Relaxed structures from a DFT study of these cases:
- (ethylcyclopentadienyl)(pyrrolyl)ruthenium adsorbed on a full inhibitor layer of acetylacetone (enol) (bound by Hacac → C5H7O2* + ½ H2; 2.5 per nm²) on bare Ru(0001)
- the reaction Ru(EtCp)(NC4H4) → Ru(EtCp)* + NC4H4* (Ru(EtCp)(NC4H4) = (ethylcyclopentadienyl)(pyrrolyl)ruthenium) at a full inhibitor layer of acetylacetone (enol) (bound by Hacac → C5H7O2* + ½ H2; 2.5 per nm²) on bare Ru(0001)
- the reaction Ru(EtCp)(NC4H4) → C11H12NRu* + H* (by C-H scission; Ru(EtCp)(NC4H4) = (ethylcyclopentadienyl)(pyrrolyl)ruthenium) at a full inhibitor layer of acetylacetone (enol) (bound by Hacac → C5H7O2* + ½ H2; 2.5 per nm²) on bare Ru(0001)
- the reaction [C5H6O2]H* + Ru(EtCp)(NC4H4) → [C5H6O2]Ru(NC4H4)* + EtCpH (Ru(EtCp)(NC4H4) = (ethylcyclopentadienyl)(pyrrolyl)ruthenium) at a full inhibitor layer of acetylacetone (enol) (bound by Hacac → C5H7O2* + ½ H2; 2.5 per nm²) on bare Ru(0001)
- (ethylcyclopentadienyl)(pyrrolyl)ruthenium adsorbed on a full inhibitor layer of acetylacetone (enol) (bound by Hacac → C5H7O2* + ½ H2; 2.5 per nm²), less one molecule per cell, on bare Ru(0001)
- the reaction Ru(EtCp)(NC4H4) → Ru(EtCp)* + NC4H4* (Ru(EtCp)(NC4H4) = (ethylcyclopentadienyl)(pyrrolyl)ruthenium) at a full inhibitor layer of acetylacetone (enol) (bound by Hacac → C5H7O2* + ½ H2; 2.5 per nm²), less one molecule per cell, on bare Ru(0001)

They can include metastable forms and reference structures, such as a clean host or a free molecule. Learned potentials proposed many of the starting structures, and made any amorphous part.

A slab (C31H41NO8Ru101), relaxed in r2SCAN+rVV10 with the first 50 atoms held:
182
Lattice="13.485 0 0 -6.7425 11.6784 0 0 0 30" pbc="T T F"
Ru 0 1.557 6
Ru 2.697 1.557 6
Ru 5.394 1.557 6
Ru 8.091 1.557 6
Ru 10.788 1.557 6
Ru -1.349 3.893 6
Ru 1.348 3.893 6
Ru 4.045 3.893 6
Ru 6.742 3.893 6
Ru 9.439 3.893 6
Ru -2.697 6.229 6
Ru 0 6.229 6
Ru 2.697 6.229 6
Ru 5.394 6.229 6
Ru 8.091 6.229 6
Ru -4.046 8.564 6
Ru -1.349 8.564 6
Ru 1.348 8.564 6
Ru 4.045 8.564 6
Ru 6.742 8.564 6
Ru -5.394 10.9 6
Ru -2.697 10.9 6
Ru 0 10.9 6
Ru 2.697 10.9 6
Ru 5.394 10.9 6
Ru 1.348 0.779 8.126
Ru 4.045 0.779 8.126
Ru 6.742 0.779 8.126
Ru 9.439 0.779 8.126
Ru 12.136 0.779 8.126
Ru 0 3.114 8.126
Ru 2.697 3.114 8.126
Ru 5.394 3.114 8.126
Ru 8.091 3.114 8.126
Ru 10.788 3.114 8.126
Ru -1.349 5.45 8.126
Ru 1.348 5.45 8.126
Ru 4.045 5.45 8.126
Ru 6.742 5.45 8.126
Ru 9.439 5.45 8.126
Ru -2.697 7.786 8.126
Ru 0 7.786 8.126
Ru 2.697 7.786 8.126
Ru 5.394 7.786 8.126
Ru 8.091 7.786 8.126
Ru -4.046 10.121 8.126
Ru -1.349 10.121 8.126
Ru 1.348 10.121 8.126
Ru 4.045 10.121 8.126
Ru 6.742 10.121 8.126
Ru 5.393 1.56 10.245
Ru -1.343 3.894 10.249
Ru 1.355 3.895 10.241
Ru 4.042 3.895 10.24
Ru -2.708 6.229 10.249
Ru 2.71 6.223 10.244
Ru 5.397 6.227 10.239
Ru -1.352 8.568 10.247
Ru 1.352 8.573 10.246
Ru 0.012 10.913 10.239
Ru 2.714 10.905 10.224
Ru 2.69 1.547 10.252
Ru 0.001 1.552 10.255
Ru 8.103 1.552 10.26
Ru 10.787 1.552 10.253
Ru 6.748 3.898 10.257
Ru 9.439 3.897 10.254
Ru 0.01 6.221 10.256
Ru 8.089 6.241 10.259
Ru -4.053 8.554 10.258
Ru 4.042 8.557 10.275
Ru 6.744 8.568 10.282
Ru -5.403 10.902 10.26
Ru -2.704 10.905 10.252
Ru 5.384 10.903 10.255
Ru 1.333 0.793 12.338
Ru 4.029 0.826 12.314
Ru 6.703 0.781 12.291
Ru 12.145 0.768 12.286
Ru -0.008 3.11 12.271
Ru 2.696 3.119 12.262
Ru 5.401 3.116 12.258
Ru 8.09 3.113 12.319
Ru 10.84 3.106 12.277
Ru -1.329 5.432 12.27
Ru 6.748 5.429 12.28
Ru 9.475 5.423 12.346
Ru -2.654 7.775 12.293
Ru -0.014 7.792 12.252
Ru 2.672 7.81 12.304
Ru 5.376 7.774 12.33
Ru -4.031 10.117 12.291
Ru -1.346 10.126 12.257
Ru 1.311 10.102 12.314
Ru 4.069 10.132 12.289
Ru 6.683 10.144 12.305
Ru 4.095 5.376 12.449
Ru 1.305 5.46 12.359
Ru 8.062 7.822 12.431
Ru 9.501 0.806 12.464
O 6.795 0.635 14.392
C 4.797 5.821 14.445
C 2.306 6.254 14.446
C -3.868 6.931 14.45
O 2.559 7.566 14.408
O -2.774 7.704 14.406
C 1.08 11.463 14.435
O 1.478 0.99 14.472
C 3.859 1.033 14.487
C 9.408 1.739 14.457
O 8.301 2.632 14.509
C 3.447 5.361 14.528
C 9.779 5.514 14.508
C 0.971 5.774 14.522
O 5.041 7.223 14.532
C 8.192 8.988 14.455
H -3.373 9.056 14.537
O -4.122 9.763 14.456
C 0.839 10.061 14.452
H 6.738 10.616 14.543
H -2.779 11.619 14.516
C 9.153 0.337 14.564
H 7.507 2.006 14.579
H 11.078 3.151 14.601
H 6.851 5.081 14.586
H 4.103 7.609 14.6
C 8.331 7.579 14.578
H -0.178 9.775 14.734
H -2.71 5.215 14.83
H 0.216 6.513 14.783
H 3.265 4.37 14.929
H 1.607 9.425 14.878
C 2.58 1.428 15.005
H 4.696 1.503 14.996
H 0.807 4.792 14.951
H 8.983 4.939 14.971
H 7.516 7.031 15.028
H 3.179 11.377 14.986
C 10.612 2.311 15.138
H 5.608 3.971 15.142
C 5.883 5.027 15.11
C 7.056 9.717 15.101
H 11.377 1.543 15.242
H 6.205 9.057 15.241
H 0.376 1.822 15.272
O 0.129 2.468 16.005
C 2.477 2.313 16.124
H 10.332 2.685 16.13
H 6.045 5.393 16.133
H 7.403 10.096 16.071
H -1.65 7.116 16.347
H 0.856 8.094 16.501
H -0.789 11.496 16.462
H 3.383 2.602 16.638
C 1.278 2.8 16.578
H -3.273 10.389 16.691
H 9.625 6.448 17.055
C -1.099 7.293 17.26
C 0.225 7.83 17.337
H 0.646 4.661 17.384
C -1.284 11.198 17.374
C -2.577 10.612 17.486
C 1.136 3.741 17.717
C 9.443 6.867 18.046
H -4.146 7.95 17.951
H 2.101 3.987 18.153
Ru -1.154 9.197 18.312
H 8.497 6.459 18.408
H 0.495 3.298 18.483
C -1.579 7.084 18.594
C 0.575 7.947 18.717
C -0.805 11.336 18.707
N -2.919 10.39 18.807
H 6.882 0.073 19.021
C -2.906 6.526 19.002
H -2.816 5.435 19.089
H 1.51 8.321 19.104
C -0.534 7.485 19.489
C -1.836 10.826 19.548
H -3.141 6.896 20.004
H -0.59 7.452 20.567
H -1.861 10.791 20.627

A slab (C31H41NO8Ru101), relaxed in r2SCAN+rVV10 with the first 50 atoms held:
182
Lattice="13.485 0 0 -6.7425 11.6784 0 0 0 30" pbc="T T F"
Ru 0 1.557 6
Ru 2.697 1.557 6
Ru 5.394 1.557 6
Ru 8.091 1.557 6
Ru 10.788 1.557 6
Ru -1.349 3.893 6
Ru 1.348 3.893 6
Ru 4.045 3.893 6
Ru 6.742 3.893 6
Ru 9.439 3.893 6
Ru -2.697 6.229 6
Ru 0 6.229 6
Ru 2.697 6.229 6
Ru 5.394 6.229 6
Ru 8.091 6.229 6
Ru -4.046 8.564 6
Ru -1.349 8.564 6
Ru 1.348 8.564 6
Ru 4.045 8.564 6
Ru 6.742 8.564 6
Ru -5.394 10.9 6
Ru -2.697 10.9 6
Ru 0 10.9 6
Ru 2.697 10.9 6
Ru 5.394 10.9 6
Ru 1.348 0.779 8.126
Ru 4.045 0.779 8.126
Ru 6.742 0.779 8.126
Ru 9.439 0.779 8.126
Ru 12.136 0.779 8.126
Ru 0 3.114 8.126
Ru 2.697 3.114 8.126
Ru 5.394 3.114 8.126
Ru 8.091 3.114 8.126
Ru 10.788 3.114 8.126
Ru -1.349 5.45 8.126
Ru 1.348 5.45 8.126
Ru 4.045 5.45 8.126
Ru 6.742 5.45 8.126
Ru 9.439 5.45 8.126
Ru -2.697 7.786 8.126
Ru 0 7.786 8.126
Ru 2.697 7.786 8.126
Ru 5.394 7.786 8.126
Ru 8.091 7.786 8.126
Ru -4.046 10.121 8.126
Ru -1.349 10.121 8.126
Ru 1.348 10.121 8.126
Ru 4.045 10.121 8.126
Ru 6.742 10.121 8.126
Ru 2.681 1.559 10.236
Ru 5.4 1.562 10.237
Ru 1.355 3.897 10.241
Ru -2.706 6.227 10.249
Ru 2.709 6.22 10.248
Ru 5.397 6.226 10.24
Ru -1.348 8.566 10.25
Ru 1.352 8.573 10.246
Ru -2.699 10.89 10.245
Ru 0.013 10.912 10.238
Ru 2.716 10.904 10.225
Ru 10.784 1.549 10.255
Ru 0 1.553 10.25
Ru 8.103 1.551 10.262
Ru -1.343 3.891 10.253
Ru 4.033 3.901 10.251
Ru 6.751 3.896 10.257
Ru 9.442 3.896 10.256
Ru 0.011 6.217 10.259
Ru 8.093 6.24 10.261
Ru -4.051 8.553 10.256
Ru 4.043 8.557 10.27
Ru 6.745 8.565 10.279
Ru -5.402 10.901 10.259
Ru 5.383 10.901 10.253
Ru 5.414 3.126 12.249
Ru 1.313 0.781 12.326
Ru 4.035 0.793 12.268
Ru 6.7 0.786 12.285
Ru 12.14 0.77 12.284
Ru -0.009 3.104 12.274
Ru 2.73 3.05 12.33
Ru 8.093 3.115 12.321
Ru 10.845 3.102 12.279
Ru -1.327 5.429 12.272
Ru 6.75 5.429 12.279
Ru 9.478 5.424 12.347
Ru -2.65 7.776 12.295
Ru -0.006 7.78 12.254
Ru 2.673 7.812 12.301
Ru 5.377 7.779 12.323
Ru -4.025 10.116 12.289
Ru -1.344 10.132 12.262
Ru 1.303 10.107 12.312
Ru 4.065 10.134 12.288
Ru 6.684 10.139 12.307
Ru 1.311 5.458 12.363
Ru 8.069 7.814 12.414
Ru 9.492 0.808 12.48
Ru 4.098 5.392 12.457
H 4.01 0.93 14.112
C 3.543 1.995 14.154
O 6.736 0.672 14.396
O 1.443 0.945 14.448
C 4.833 5.889 14.445
O 2.569 7.611 14.407
O -2.759 7.715 14.411
O -4.106 9.79 14.442
C 0.727 10.082 14.428
C 1.005 11.481 14.44
C 9.371 1.729 14.471
O 8.276 2.64 14.511
C 3.489 5.424 14.54
C 9.775 5.535 14.51
C 1.014 5.784 14.54
C 2.337 6.298 14.457
C -3.857 6.954 14.453
O 5.061 7.294 14.514
C 8.217 9.022 14.463
H -3.355 9.093 14.54
H 6.692 10.598 14.46
C 9.09 0.331 14.575
H 7.471 2.023 14.572
H 6.892 5.156 14.579
C 8.346 7.615 14.573
H 4.121 7.672 14.588
H 4.282 2.573 14.714
H 11 3.164 14.653
H -0.31 9.844 14.684
H -2.714 5.232 14.826
H 0.245 6.506 14.81
C 2.307 1.809 14.887
H 3.313 4.438 14.942
H 1.454 9.405 14.868
H 0.893 4.801 14.988
H 8.98 4.963 14.98
H 7.522 7.076 15.016
H 3.102 11.356 15.001
C 5.933 5.123 15.12
C 7.072 9.756 15.076
H 11.352 1.544 15.242
C 10.569 2.294 15.168
H 5.67 4.068 15.205
H 6.249 9.079 15.287
H -2.548 11.154 15.509
H 0.322 1.021 15.572
H 7.442 10.225 15.996
C 2.043 2.48 16.118
H 6.108 5.529 16.125
H -0.986 8.005 16.096
H 10.286 2.624 16.176
O -0.025 1.394 16.438
H 2.791 3.14 16.532
C -2.535 11.375 16.564
C 0.903 2.251 16.841
H 6.07 0.894 16.875
H -3.535 7.374 17.005
C -0.881 8.243 17.145
H -2.061 5.339 17.179
C 5.179 0.447 17.286
H 1.045 9.381 17.254
N -3.562 10.949 17.387
H 9.796 5.011 17.781
C 0.184 8.971 17.759
H -0.363 3.442 18.048
C -2.781 5.59 17.962
C -3.076 7.093 17.955
Ru -1.671 10.059 18.031
C 0.591 2.915 18.13
C -1.835 7.899 18.158
H 1.368 3.622 18.413
C 4.727 0.469 18.636
C -3.238 11.413 18.65
H -3.799 7.338 18.738
H 0.478 2.164 18.915
H -2.359 5.28 18.92
C -0.103 9.077 19.157
C -1.342 8.407 19.402
H 5.205 0.945 19.477
H -3.896 11.229 19.486
H 0.509 9.574 19.892
H -1.836 8.312 20.358

A slab (C20H28O8Ru100), relaxed in r2SCAN+rVV10 with the first 50 atoms held:
156
Lattice="13.485 0 0 -6.7425 11.6784 0 0 0 27.5" pbc="T T F"
Ru 0 1.557 6
Ru 2.697 1.557 6
Ru 5.394 1.557 6
Ru 8.091 1.557 6
Ru 10.788 1.557 6
Ru -1.349 3.893 6
Ru 1.348 3.893 6
Ru 4.045 3.893 6
Ru 6.742 3.893 6
Ru 9.439 3.893 6
Ru -2.697 6.229 6
Ru 0 6.229 6
Ru 2.697 6.229 6
Ru 5.394 6.229 6
Ru 8.091 6.229 6
Ru -4.046 8.564 6
Ru -1.349 8.564 6
Ru 1.348 8.564 6
Ru 4.045 8.564 6
Ru 6.742 8.564 6
Ru -5.394 10.9 6
Ru -2.697 10.9 6
Ru 0 10.9 6
Ru 2.697 10.9 6
Ru 5.394 10.9 6
Ru 1.348 0.779 8.126
Ru 4.045 0.779 8.126
Ru 6.742 0.779 8.126
Ru 9.439 0.779 8.126
Ru 12.136 0.779 8.126
Ru 0 3.114 8.126
Ru 2.697 3.114 8.126
Ru 5.394 3.114 8.126
Ru 8.091 3.114 8.126
Ru 10.788 3.114 8.126
Ru -1.349 5.45 8.126
Ru 1.348 5.45 8.126
Ru 4.045 5.45 8.126
Ru 6.742 5.45 8.126
Ru 9.439 5.45 8.126
Ru -2.697 7.786 8.126
Ru 0 7.786 8.126
Ru 2.697 7.786 8.126
Ru 5.394 7.786 8.126
Ru 8.091 7.786 8.126
Ru -4.046 10.121 8.126
Ru -1.349 10.121 8.126
Ru 1.348 10.121 8.126
Ru 4.045 10.121 8.126
Ru 6.742 10.121 8.126
Ru 0 1.554 10.25
Ru 2.682 1.556 10.239
Ru 5.399 1.561 10.238
Ru 1.357 3.896 10.246
Ru 2.709 6.22 10.247
Ru 5.398 6.226 10.239
Ru -1.348 8.566 10.25
Ru 1.351 8.573 10.246
Ru -2.7 10.89 10.243
Ru 0.013 10.911 10.237
Ru 2.715 10.904 10.225
Ru 10.784 1.55 10.254
Ru 8.103 1.552 10.261
Ru -1.342 3.892 10.253
Ru 4.032 3.899 10.252
Ru 6.751 3.897 10.257
Ru 9.441 3.897 10.257
Ru -2.707 6.227 10.251
Ru 0.012 6.216 10.26
Ru 8.093 6.241 10.261
Ru -4.051 8.554 10.257
Ru 4.044 8.557 10.269
Ru 6.745 8.564 10.278
Ru -5.402 10.901 10.26
Ru 5.382 10.901 10.252
Ru 5.412 3.124 12.249
Ru 1.309 0.781 12.324
Ru 4.037 0.792 12.273
Ru 6.701 0.785 12.283
Ru 12.138 0.771 12.282
Ru 2.729 3.045 12.334
Ru -0.011 3.105 12.274
Ru 8.092 3.115 12.32
Ru 10.844 3.102 12.278
Ru -1.328 5.429 12.272
Ru 6.751 5.43 12.279
Ru -2.65 7.778 12.296
Ru -0.006 7.78 12.253
Ru 2.675 7.813 12.299
Ru 5.378 7.778 12.322
Ru -4.025 10.119 12.29
Ru -1.345 10.132 12.259
Ru 1.303 10.105 12.314
Ru 4.064 10.134 12.287
Ru 6.682 10.139 12.303
Ru 9.481 5.426 12.352
Ru 1.31 5.46 12.364
Ru 8.072 7.819 12.421
Ru 9.488 0.807 12.474
Ru 4.097 5.391 12.451
H 3.994 0.857 14.138
C 3.559 1.935 14.175
O 6.728 0.668 14.391
O 1.426 0.945 14.448
C 4.832 5.884 14.439
O 2.58 7.613 14.404
O -2.75 7.73 14.413
C 0.727 10.078 14.434
H 6.681 10.591 14.437
C 0.996 11.479 14.438
C 9.357 1.73 14.465
O 8.262 2.638 14.505
C 3.487 5.421 14.534
C 9.794 5.544 14.518
C 1.01 5.802 14.54
C 2.338 6.301 14.454
C -3.842 6.964 14.464
O 5.061 7.288 14.511
C 8.222 9.025 14.452
H -3.351 9.111 14.541
O -4.103 9.806 14.459
C 9.081 0.331 14.569
H 7.459 2.02 14.571
H 10.992 3.161 14.637
H 6.893 5.157 14.57
C 8.357 7.617 14.575
H 4.117 7.666 14.582
H 4.303 2.512 14.728
H -0.311 9.828 14.677
H -2.695 5.242 14.837
H 0.248 6.532 14.808
C 2.305 1.802 14.879
H 3.309 4.433 14.93
H 1.455 9.412 14.887
H 0.879 4.819 14.985
H 8.997 4.973 14.986
H 7.535 7.076 15.02
H 3.094 11.36 14.997
C 5.932 5.116 15.11
C 7.059 9.746 15.051
H 11.334 1.543 15.237
C 10.555 2.296 15.157
H 5.672 4.061 15.187
H 6.239 9.061 15.242
H 0.286 1.089 15.526
H 7.389 10.217 15.984
C 2.025 2.514 16.086
H 6.107 5.517 16.117
H 10.273 2.635 16.162
O -0.074 1.484 16.381
H 2.77 3.183 16.493
C 0.859 2.339 16.78
H -0.414 3.617 17.885
C 0.518 3.064 18.029
H 1.305 3.757 18.316
H 0.343 2.353 18.84

A slab (C20H28O8Ru100), relaxed in r2SCAN+rVV10 with the first 50 atoms held:
156
Lattice="13.485 0 0 -6.7425 11.6784 0 0 0 27.5" pbc="T T F"
Ru 0 1.557 6
Ru 2.697 1.557 6
Ru 5.394 1.557 6
Ru 8.091 1.557 6
Ru 10.788 1.557 6
Ru -1.349 3.893 6
Ru 1.348 3.893 6
Ru 4.045 3.893 6
Ru 6.742 3.893 6
Ru 9.439 3.893 6
Ru -2.697 6.229 6
Ru 0 6.229 6
Ru 2.697 6.229 6
Ru 5.394 6.229 6
Ru 8.091 6.229 6
Ru -4.046 8.564 6
Ru -1.349 8.564 6
Ru 1.348 8.564 6
Ru 4.045 8.564 6
Ru 6.742 8.564 6
Ru -5.394 10.9 6
Ru -2.697 10.9 6
Ru 0 10.9 6
Ru 2.697 10.9 6
Ru 5.394 10.9 6
Ru 1.348 0.779 8.126
Ru 4.045 0.779 8.126
Ru 6.742 0.779 8.126
Ru 9.439 0.779 8.126
Ru 12.136 0.779 8.126
Ru 0 3.114 8.126
Ru 2.697 3.114 8.126
Ru 5.394 3.114 8.126
Ru 8.091 3.114 8.126
Ru 10.788 3.114 8.126
Ru -1.349 5.45 8.126
Ru 1.348 5.45 8.126
Ru 4.045 5.45 8.126
Ru 6.742 5.45 8.126
Ru 9.439 5.45 8.126
Ru -2.697 7.786 8.126
Ru 0 7.786 8.126
Ru 2.697 7.786 8.126
Ru 5.394 7.786 8.126
Ru 8.091 7.786 8.126
Ru -4.046 10.121 8.126
Ru -1.349 10.121 8.126
Ru 1.348 10.121 8.126
Ru 4.045 10.121 8.126
Ru 6.742 10.121 8.126
Ru 2.705 1.545 10.236
Ru 8.078 1.564 10.225
Ru 10.806 1.568 10.249
Ru -1.348 3.888 10.235
Ru 2.704 6.211 10.249
Ru 5.393 6.218 10.243
Ru -4.043 8.563 10.25
Ru -1.35 8.568 10.247
Ru -5.395 10.891 10.248
Ru -2.694 10.9 10.239
Ru -0.004 10.9 10.248
Ru 2.698 10.879 10.215
Ru -0.005 1.564 10.26
Ru 5.399 1.561 10.264
Ru 1.344 3.899 10.253
Ru 4.048 3.893 10.262
Ru 6.74 3.892 10.261
Ru 9.451 3.892 10.26
Ru -2.699 6.226 10.253
Ru 0.009 6.219 10.252
Ru 8.092 6.236 10.265
Ru 1.34 8.57 10.257
Ru 4.052 8.556 10.267
Ru 6.739 8.565 10.284
Ru 5.4 10.899 10.263
Ru 9.462 0.745 12.245
Ru 1.355 0.794 12.277
Ru 4.103 0.776 12.281
Ru 6.695 0.783 12.284
Ru 12.131 0.786 12.307
Ru 2.715 3.085 12.279
Ru 5.403 3.076 12.293
Ru 8.099 3.094 12.328
Ru -1.338 5.411 12.272
Ru 6.744 5.42 12.283
Ru 9.473 5.448 12.337
Ru 5.379 7.748 12.32
Ru -2.649 7.792 12.295
Ru -0.025 7.804 12.269
Ru 2.665 7.799 12.281
Ru -1.328 10.139 12.275
Ru 1.298 10.121 12.291
Ru 4.023 10.102 12.328
Ru 6.725 10.141 12.327
Ru -4.011 10.152 12.294
Ru 0.054 3.066 12.37
Ru 10.76 3.121 12.407
Ru 1.287 5.487 12.356
Ru 8.079 7.794 12.366
Ru 4.088 5.379 12.459
H 1.667 1.032 14.08
C 1.306 2.145 14.097
C 10.524 1.185 14.158
H 6.617 10.687 14.23
O 8.419 0.033 14.255
H 2.265 2.704 14.281
C 3 11.646 14.321
H 11.586 1.028 14.436
C 10.106 2.574 14.426
C 4.772 5.879 14.444
C 2.277 6.329 14.436
C -3.898 7.073 14.439
O 2.557 7.631 14.371
O -2.797 7.824 14.416
C 8.206 9.137 14.423
O 8.642 2.717 14.468
C 3.415 5.428 14.535
C 9.724 5.659 14.474
C 0.916 5.919 14.493
O 5.028 7.281 14.51
C 8.303 7.727 14.532
H -3.363 9.162 14.545
O -4.115 9.884 14.461
C 3.663 10.369 14.461
H 8.27 1.815 14.607
H 6.827 5.158 14.576
H 4.09 7.676 14.567
H 0.218 6.723 14.729
H -2.77 5.348 14.785
H 0.663 4.969 14.944
H 8.913 5.103 14.933
H 2.997 9.615 14.868
C 7.012 9.864 14.903
H 3.25 4.445 14.959
H 7.467 7.193 14.96
H 4.606 10.436 14.994
H 5.603 4.033 15.142
C 5.861 5.093 15.108
H 6.213 9.17 15.139
C 0.582 2.109 15.386
O -0.245 1.176 15.61
H -1.751 3.334 15.636
C 10.68 3.077 15.741
H 7.279 10.469 15.776
H 10.146 3.943 16.116
H 6.031 5.464 16.127
H 1.646 3.809 16.267
C 0.898 3.048 16.422
H 10.596 2.289 16.499
H -0.632 1.467 17.074
C 0.32 2.944 17.662
O -0.556 1.998 17.941
H 1.345 4.62 18.507
C 0.619 3.861 18.791
H -0.302 4.347 19.12
H 1 3.29 19.64

A slab (C31H41NO8Ru101), relaxed in r2SCAN+rVV10 with the first 50 atoms held:
182
Lattice="13.485 0 0 -6.7425 11.6784 0 0 0 30" pbc="T T F"
Ru 0 1.557 6
Ru 2.697 1.557 6
Ru 5.394 1.557 6
Ru 8.091 1.557 6
Ru 10.788 1.557 6
Ru -1.349 3.893 6
Ru 1.348 3.893 6
Ru 4.045 3.893 6
Ru 6.742 3.893 6
Ru 9.439 3.893 6
Ru -2.697 6.229 6
Ru 0 6.229 6
Ru 2.697 6.229 6
Ru 5.394 6.229 6
Ru 8.091 6.229 6
Ru -4.046 8.564 6
Ru -1.349 8.564 6
Ru 1.348 8.564 6
Ru 4.045 8.564 6
Ru 6.742 8.564 6
Ru -5.394 10.9 6
Ru -2.697 10.9 6
Ru 0 10.9 6
Ru 2.697 10.9 6
Ru 5.394 10.9 6
Ru 1.348 0.779 8.126
Ru 4.045 0.779 8.126
Ru 6.742 0.779 8.126
Ru 9.439 0.779 8.126
Ru 12.136 0.779 8.126
Ru 0 3.114 8.126
Ru 2.697 3.114 8.126
Ru 5.394 3.114 8.126
Ru 8.091 3.114 8.126
Ru 10.788 3.114 8.126
Ru -1.349 5.45 8.126
Ru 1.348 5.45 8.126
Ru 4.045 5.45 8.126
Ru 6.742 5.45 8.126
Ru 9.439 5.45 8.126
Ru -2.697 7.786 8.126
Ru 0 7.786 8.126
Ru 2.697 7.786 8.126
Ru 5.394 7.786 8.126
Ru 8.091 7.786 8.126
Ru -4.046 10.121 8.126
Ru -1.349 10.121 8.126
Ru 1.348 10.121 8.126
Ru 4.045 10.121 8.126
Ru 6.742 10.121 8.126
Ru 8.076 1.561 10.24
Ru 10.805 1.573 10.234
Ru -1.347 3.892 10.237
Ru 1.35 3.905 10.244
Ru -2.701 6.23 10.243
Ru 2.711 6.209 10.244
Ru 5.401 6.218 10.239
Ru -4.046 8.558 10.242
Ru 1.341 8.574 10.226
Ru 4.058 8.568 10.248
Ru -5.4 10.901 10.247
Ru 2.699 10.885 10.199
Ru 2.695 1.533 10.264
Ru 5.389 1.546 10.264
Ru 0.008 1.575 10.263
Ru 4.061 3.894 10.261
Ru 6.743 3.889 10.278
Ru 9.449 3.896 10.252
Ru 0.008 6.221 10.258
Ru 8.085 6.233 10.252
Ru -1.343 8.579 10.255
Ru 6.745 8.566 10.265
Ru -2.697 10.902 10.252
Ru -0.008 10.903 10.258
Ru 5.398 10.905 10.251
Ru 9.473 0.757 12.242
Ru 2.688 7.819 12.25
Ru 1.291 0.743 12.321
Ru 6.739 0.748 12.304
Ru 12.13 0.805 12.288
Ru 2.678 3.096 12.266
Ru 5.405 3.075 12.306
Ru 8.13 3.085 12.321
Ru -1.344 5.433 12.269
Ru 6.749 5.432 12.291
Ru 9.477 5.447 12.316
Ru 1.302 5.516 12.349
Ru -2.65 7.79 12.273
Ru -0.005 7.814 12.284
Ru 5.39 7.763 12.293
Ru -4.031 10.128 12.264
Ru -1.32 10.118 12.346
Ru 1.316 10.087 12.311
Ru 4.004 10.121 12.322
Ru 6.712 10.119 12.283
Ru 4.075 0.771 12.359
Ru 0.064 3.144 12.358
Ru 10.764 3.136 12.38
Ru 4.081 5.394 12.449
Ru 8.066 7.815 12.404
C 10.548 1.236 14.132
H 2.547 2.627 14.061
C 1.465 3.025 14.175
H 11.631 1.063 14.332
H 6.225 2.19 14.274
O 2.725 7.658 14.321
C 9.763 0.056 14.402
N 4.37 1.093 14.411
C 10.153 2.634 14.414
H 6.956 5.226 14.394
C 9.811 5.583 14.449
C 4.878 5.954 14.397
C 2.404 6.361 14.421
C -3.857 6.985 14.414
O 5.103 7.351 14.433
O -2.786 7.776 14.37
C 8.16 8.981 14.353
O -4.181 9.8 14.367
C 3.67 10.437 14.449
H 6.56 10.466 14.394
O 0.716 0.814 14.496
O 8.687 2.779 14.455
C 0.999 6.091 14.455
C 8.336 7.591 14.54
H 4.127 7.717 14.49
H -3.402 9.125 14.467
Ru 0.279 10.397 14.536
C 3.537 5.465 14.563
H 0.428 7.004 14.601
O 8.473 0.245 14.689
H 8.346 1.868 14.68
H 1.547 3.93 14.749
H -2.665 5.292 14.725
C 5.326 1.981 14.861
H 9.023 5.001 14.911
H 3.022 9.673 14.861
C 0.838 2.011 14.965
H 3.42 4.493 15.023
C 6.026 5.222 15.004
H 0.583 5.259 15.007
H 7.54 7.043 15.013
C 6.996 9.643 14.991
H 4.633 10.479 14.951
H 5.761 4.188 15.155
H 6.22 8.919 15.208
H 2.686 0.221 15.323
C 3.532 0.869 15.447
H -1.064 7.893 15.619
C 10.716 3.093 15.749
H -1.72 3.368 15.656
H 13.278 0.167 15.801
H 1.606 8.29 15.905
H 7.349 10.098 15.92
H 6.295 5.679 15.965
C -0.581 8.794 15.958
C 0.822 8.989 16.124
C 5.078 2.311 16.193
H 10.168 3.93 16.168
C 0.427 2.335 16.3
H -3.402 10.108 16.251
H 10.647 2.265 16.467
C -1.27 9.907 16.543
C 3.926 1.602 16.563
O 12.903 0.255 16.713
H 0.67 3.319 16.676
C 0.986 10.288 16.659
H 5.688 2.935 16.828
H 1.933 10.766 16.856
C -0.296 10.861 16.886
H -3.008 7.748 17.004
C -2.683 9.902 17.037
C -0.23 1.475 17.122
H 6.244 0.163 17.289
H 3.442 1.601 17.529
C -3.04 8.576 17.714
H -2.785 10.725 17.748
H -4.05 8.624 18.127
C -0.637 1.779 18.514
H -2.349 8.347 18.527
H 11.767 1.66 18.618
H -0.358 2.792 18.795
H -0.17 1.071 19.203
